Relaxed crystal structures

CdPdF4 (I4/mcm), relaxed in r2SCAN:
{"group": "I4/mcm", "cell": {"a": 5.459, "c": 10.536}, "sites": [["Cd", "4a", 0, 0, 0.25], ["Pd", "4d", 0, 0.5, 0], ["F", "16l", 0.1786, 0.6786, 0.1363]]}

K2PdF4 (I4/mmm), relaxed in r2SCAN:
{"group": "I4/mmm", "cell": {"a": 6.058, "c": 6.93}, "sites": [["K", "4d", 0, 0.5, 0.25], ["Pd", "2a", 0, 0, 0], ["F", "8h", 0.2295, 0.2295, 0]]}

K2PdClF3 (P1), relaxed in r2SCAN:
{"group": "P1", "cell": {"a": 6.391, "b": 6.846, "c": 4.085, "alpha": 93.22, "beta": 97.19, "gamma": 56.04}, "sites": [["K", "1a", 0.645, 0.7, 0.735], ["K", "1a", 0.3829, 0.3594, 0.3092], ["Pd", "1a", 0.0129, -0.0726, 0.0044], ["Cl", "1a", 0.9436, 0.2598, 0.2627], ["F", "1a", 0.0899, 0.629, 0.7821], ["F", "1a", 0.3733, 0.7537, 0.1856], ["F", "1a", 0.6498, 0.0826, 0.8309]]}

Rb2PdClF3 (P1), relaxed in r2SCAN:
{"group": "P1", "cell": {"a": 6.6, "b": 6.999, "c": 4.385, "alpha": 93.69, "beta": 97.94, "gamma": 55.71}, "sites": [["Rb", "1a", 0.645, 0.7, 0.735], ["Rb", "1a", 0.3854, 0.3598, 0.3137], ["Pd", "1a", 0.0179, 0.9332, 0.0074], ["Cl", "1a", 0.9444, 0.2579, 0.2614], ["F", "1a", 0.096, 0.6435, 0.7881], ["F", "1a", 0.3684, 0.7654, 0.1815], ["F", "1a", 0.6657, 0.0861, 0.8385]]}
